Relaxed structures from a DFT study of atomic O adsorbed on Co(0001)

They can include metastable forms and reference structures, such as a clean host or a free molecule. Learned potentials proposed many of the starting structures, and made any amorphous part.

A slab (Co64O, net moment 104.7 μB), relaxed in rev-vdW-DF2 with the first 32 atoms held:
65
Lattice="9.913 0 0 -4.9565 8.5849 0 0 0 20" pbc="T T F"
Co 0 1.431 6
Co 2.478 1.431 6
Co 4.957 1.431 6
Co 7.435 1.431 6
Co -1.239 3.577 6
Co 1.239 3.577 6
Co 3.717 3.577 6
Co 6.196 3.577 6
Co -2.478 5.723 6
Co 0 5.723 6
Co 2.478 5.723 6
Co 4.957 5.723 6
Co -3.717 7.87 6
Co -1.239 7.87 6
Co 1.239 7.87 6
Co 3.717 7.87 6
Co 1.239 0.715 8.001
Co 3.717 0.715 8.001
Co 6.196 0.715 8.001
Co 8.674 0.715 8.001
Co 0 2.862 8.001
Co 2.478 2.862 8.001
Co 4.957 2.862 8.001
Co 7.435 2.862 8.001
Co -1.239 5.008 8.001
Co 1.239 5.008 8.001
Co 3.717 5.008 8.001
Co 6.196 5.008 8.001
Co -2.478 7.154 8.001
Co 0 7.154 8.001
Co 2.478 7.154 8.001
Co 4.957 7.154 8.001
Co 0.007 1.427 10.04
Co 7.445 1.427 10.038
Co -1.232 3.57 10.038
Co 1.248 3.57 10.041
Co 3.726 3.57 10.037
Co 6.204 3.571 10.038
Co 2.486 5.718 10.037
Co 4.966 5.718 10.036
Co 3.727 7.865 10.04
Co 2.49 1.42 10.053
Co 4.96 1.418 10.052
Co -2.466 5.726 10.052
Co 0.006 5.723 10.052
Co -3.703 7.864 10.053
Co -1.23 7.864 10.05
Co 1.241 7.862 10.052
Co 1.205 0.736 11.976
Co 6.245 0.732 11.974
Co 8.681 0.707 11.983
Co 0.01 2.86 11.983
Co 2.486 2.864 11.976
Co 4.964 2.862 11.975
Co 7.437 2.86 11.981
Co -1.231 4.956 11.975
Co 1.254 4.999 11.977
Co 3.727 5.002 11.983
Co 6.198 4.999 11.974
Co 2.493 7.144 11.976
Co 4.958 7.145 11.976
Co 3.724 0.766 12.059
Co -2.521 7.122 12.059
Co 0.06 7.118 12.063
O -1.235 7.865 13.156

A slab (Co64O, net moment 104.7 μB), relaxed in rev-vdW-DF2 with the first 32 atoms held:
65
Lattice="9.913 0 0 -4.9565 8.5849 0 0 0 20" pbc="T T F"
Co 0 1.431 6
Co 2.478 1.431 6
Co 4.957 1.431 6
Co 7.435 1.431 6
Co -1.239 3.577 6
Co 1.239 3.577 6
Co 3.717 3.577 6
Co 6.196 3.577 6
Co -2.478 5.723 6
Co 0 5.723 6
Co 2.478 5.723 6
Co 4.957 5.723 6
Co -3.717 7.87 6
Co -1.239 7.87 6
Co 1.239 7.87 6
Co 3.717 7.87 6
Co 1.239 0.715 8.001
Co 3.717 0.715 8.001
Co 6.196 0.715 8.001
Co 8.674 0.715 8.001
Co 0 2.862 8.001
Co 2.478 2.862 8.001
Co 4.957 2.862 8.001
Co 7.435 2.862 8.001
Co -1.239 5.008 8.001
Co 1.239 5.008 8.001
Co 3.717 5.008 8.001
Co 6.196 5.008 8.001
Co -2.478 7.154 8.001
Co 0 7.154 8.001
Co 2.478 7.154 8.001
Co 4.957 7.154 8.001
Co 0.006 1.423 10.033
Co 2.486 1.427 10.04
Co 4.967 1.425 10.035
Co -1.229 3.57 10.027
Co 1.247 3.571 10.038
Co 3.724 3.571 10.04
Co 6.2 3.571 10.027
Co -2.47 5.717 10.037
Co 0.01 5.717 10.026
Co 2.488 5.722 10.034
Co 4.963 5.714 10.027
Co -3.707 7.867 10.028
Co -1.232 7.868 10.027
Co 7.442 1.42 10.068
Co 1.251 7.867 10.068
Co 3.723 7.865 10.069
Co 1.248 0.71 11.971
Co 3.723 0.711 11.971
Co 0.005 2.858 11.968
Co 2.484 2.858 11.982
Co 4.962 2.86 11.972
Co 7.44 2.898 11.965
Co -1.23 5.002 11.971
Co 1.244 5.004 11.968
Co 3.725 5.002 11.97
Co 6.201 5.003 11.971
Co -0.03 7.13 11.964
Co 5 7.128 11.967
Co -2.472 7.151 11.971
Co 6.163 0.733 12.084
Co 8.716 0.729 12.08
Co 2.483 7.11 12.08
O 2.488 8.579 13.211
